Relaxed structures from a DFT study of these cases:
- the reaction Ti(CH3COO)3* + CH3COOH(g) → Ti(CH3COO)4* + H* (on O) at a top Ti atom (originally bonded to 5 O) on bare rutile TiO2(110)
- the reaction Ti(CH3COO)4* + 4 H* (on O) → Ti vacancy holding 4 H + Ti(CH3COO)4(g) at a top Ti atom (originally bonded to 5 O) on bare rutile TiO2(110)
- the reaction Ti* + 4 CH3COOH(g) → Ti vacancy holding 4 H + Ti(CH3COO)4(g) at a top Ti atom (originally bonded to 5 O) on bare rutile TiO2(110)
- the etch reaction TiO2(s) + 4 CH3COOH(g) → Ti(CH3COO)4(g) + 2 H2O(g) of bulk TiO2 (P42/mnm)
- a top Ti atom (originally bonded to 5 O) carrying 3 CH3COO (the surface has 3 H on its O atoms) on bare rutile TiO2(110)
- a top Ti atom (originally bonded to 5 O) carrying 4 CH3COO (the surface has 4 H on its O atoms) on bare rutile TiO2(110)

They can include metastable forms and reference structures, such as a clean host or a free molecule. Learned potentials proposed many of the starting structures, and made any amorphous part.

A slab (8 C, 28 H, 86 O and 36 Ti atoms), relaxed in r2SCAN+rVV10 with the first 54 atoms held:
158
Lattice="10.9719 0 0 3.3121 10.4601 0 0 0 30" pbc="T T F"
H 0.693 0.504 6
H 3.074 2.247 6
H 5.455 3.991 6
H 7.835 5.734 6
H 10.216 7.477 6
H 12.597 9.221 6
H 6.201 1.511 6.433
O 2.484 1.582 6.391
O 4.865 3.325 6.391
H 8.581 3.255 6.433
H 10.962 4.998 6.433
O 7.245 5.068 6.391
H 2.371 6.741 6.433
O 9.626 6.812 6.391
H 4.751 8.485 6.433
O 12.007 8.555 6.391
H 7.132 10.228 6.433
O 3.415 10.299 6.391
O 6.676 0.872 7.001
O 9.057 2.615 7.001
O 11.438 4.358 7.001
O 2.846 6.102 7.001
O 5.227 7.845 7.001
O 7.608 9.588 7.001
Ti 0 0 8.27
Ti 5.486 0 8.27
O 9.032 0.152 8.27
O 4.321 1.591 8.27
Ti 2.381 1.743 8.27
Ti 7.867 1.743 8.27
O 11.413 1.895 8.27
O 6.701 3.335 8.27
Ti 4.761 3.487 8.27
Ti 10.247 3.487 8.27
O 2.821 3.639 8.27
O 9.082 5.078 8.27
Ti 1.656 5.23 8.27
Ti 7.142 5.23 8.27
O 5.202 5.382 8.27
O 11.463 6.821 8.27
Ti 4.037 6.973 8.27
Ti 9.523 6.973 8.27
O 7.583 7.125 8.27
O 2.871 8.565 8.27
Ti 6.417 8.717 8.27
Ti 11.903 8.717 8.27
O 9.963 8.869 8.27
O 5.252 10.308 8.27
O 6.676 0.872 9.538
O 9.057 2.615 9.538
O 11.438 4.358 9.538
O 2.846 6.102 9.538
O 5.227 7.845 9.538
O 7.608 9.588 9.538
O 2.433 1.747 10.272
O 4.78 3.476 10.29
O 7.165 5.222 10.292
O 9.554 6.971 10.316
O 11.904 8.698 10.309
O 3.324 10.444 10.265
Ti 13.151 9.577 11.432
O 8.639 0.711 11.513
Ti 1.295 0.925 11.516
Ti 6.706 0.857 11.543
O 11 2.461 11.518
Ti 9.091 2.603 11.537
O 7.132 2.751 11.528
Ti 5.916 4.294 11.47
O 9.507 4.504 11.549
O 4.796 5.941 11.526
Ti 8.362 6.091 11.455
O 7.19 7.687 11.525
O 3.305 7.993 11.535
O 9.557 9.42 11.55
Ti 7.603 9.566 11.505
O 5.684 9.725 11.521
O 4.767 1.007 11.565
O 2.415 4.21 11.559
Ti 2.863 6.071 11.597
O 11.883 6.246 11.569
Ti 5.232 7.818 11.62
Ti 10.757 7.851 11.603
Ti 3.562 2.568 11.667
Ti 11.452 4.357 11.665
O 0.03 0.009 12.781
O 2.368 1.743 12.768
O 4.798 3.5 12.85
O 7.159 5.227 12.824
O 9.52 6.962 12.883
O 11.94 8.7 12.863
O 6.765 0.841 13.5
O 9.066 2.61 13.499
O 2.86 6.117 13.525
O 5.244 7.806 13.516
O 7.554 9.56 13.496
O 11.434 4.341 13.559
H 2.389 2.898 14.411
Ti 0.079 0.068 14.582
Ti 7.16 5.188 14.615
Ti 8.755 10.418 14.626
Ti 7.987 1.745 14.679
O 4.547 1.565 14.758
Ti 4.791 3.333 14.818
O 6.737 3.299 14.836
O 2.84 3.673 14.797
Ti 9.449 7.007 14.754
Ti 11.977 8.696 14.775
Ti 6.291 8.78 14.805
O 9.98 8.892 14.781
O 9.066 0.154 14.865
Ti 3.97 6.838 14.872
O 7.552 7.076 14.911
O 2.891 8.561 14.886
O 11.208 1.83 15.004
Ti 10.383 3.471 14.974
O 9.067 5.11 14.956
O 5.271 5.347 14.988
Ti 12.585 5.267 15.009
O 11.42 6.859 14.979
O 5.135 10.111 15.021
O 7.646 9.572 16.046
O 8.973 2.644 16.124
O 11.464 4.355 16.121
O 2.864 6.069 16.073
O 6.718 0.799 16.152
O 5.271 7.761 16.187
H 8.154 8.868 16.511
H 2.41 1.361 16.605
H 8.44 3.309 16.643
H 5.793 7.066 16.607
O 4.687 3.091 16.882
O 11.944 8.931 16.874
O 9.221 7.579 16.98
H 2.126 2.951 17.313
H 3.52 9.023 17.302
H 10.989 0.349 17.364
O 7.445 4.364 17.428
C 2.632 2.001 17.469
C 4.109 2.155 17.5
C 12.491 9.77 17.631
C 13.976 9.848 17.785
Ti 6.641 0.71 17.861
C 9.728 8.111 17.985
O 4.769 1.282 18.169
O 8.504 0.152 18.315
C 6.901 3.705 18.315
H 11.165 6.591 18.334
O 9.451 9.335 18.314
H 2.285 1.487 18.363
O 7.162 2.436 18.499
H 5.437 5.161 18.838
H 3.255 9.897 18.845
C 10.572 7.298 18.913
C 5.981 4.346 19.31
H 11.201 7.932 19.534
H 9.901 6.727 19.559
H 5.292 3.618 19.734
H 6.59 4.754 20.121

A molecule (8 C, 12 H, 8 O and 1 Ti atoms), relaxed in r2SCAN+rVV10:
29
pbc="F F F"
Ti -0.003 0.001 0.001
O 0.147 2.085 -0.3
C 0.531 2.219 0.891
C 0.851 3.545 1.485
O 0.627 1.15 1.59
H 0.117 3.767 2.262
H 0.829 4.321 0.725
H 1.828 3.502 1.966
O -0.614 0.244 -2.005
C -0.774 -1.001 -2.098
C -1.216 -1.658 -3.357
O -0.523 -1.694 -1.051
H -0.382 -2.236 -3.76
H -1.533 -0.917 -4.085
H -2.021 -2.36 -3.14
O 1.861 0.048 -0.879
C 2.289 -0.862 -0.086
C 3.684 -1.368 -0.192
O 1.472 -1.303 0.764
H 3.785 -1.917 -1.13
H 4.375 -0.527 -0.233
H 3.918 -2.022 0.642
O -1.973 0.497 0.342
C -2.052 -0.356 1.294
C -3.315 -0.52 2.064
O -1.016 -1.024 1.543
H -3.492 0.39 2.641
H -4.151 -0.633 1.374
H -3.247 -1.372 2.733

A molecule (8 C, 12 H, 8 O and 1 Ti atoms), relaxed in r2SCAN+rVV10:
29
pbc="F F F"
Ti -0.103 -0.235 -0.155
O 0.111 -0.287 -2.251
C 0.529 -1.478 -2.161
C 0.913 -2.28 -3.352
O 0.589 -1.974 -0.988
H 1.014 -1.644 -4.227
H 1.836 -2.821 -3.151
H 0.133 -3.022 -3.531
O -1.375 1.285 -0.757
C -2.341 0.466 -0.766
C -3.726 0.899 -1.095
O -2.089 -0.746 -0.456
H -4.283 0.994 -0.161
H -3.717 1.86 -1.602
H -4.22 0.14 -1.698
O 0.095 -1.436 1.468
C -0.351 -0.524 2.244
C -0.313 -0.673 3.717
O -0.794 0.517 1.675
H -0.419 -1.719 3.997
H 0.669 -0.322 4.042
H -1.078 -0.056 4.182
O 2.157 0.924 2.212
C 2.215 1.27 1.058
C 3.115 2.342 0.524
O 1.453 0.707 0.106
H 2.507 3.133 0.081
H 3.737 1.934 -0.274
H 3.735 2.745 1.319
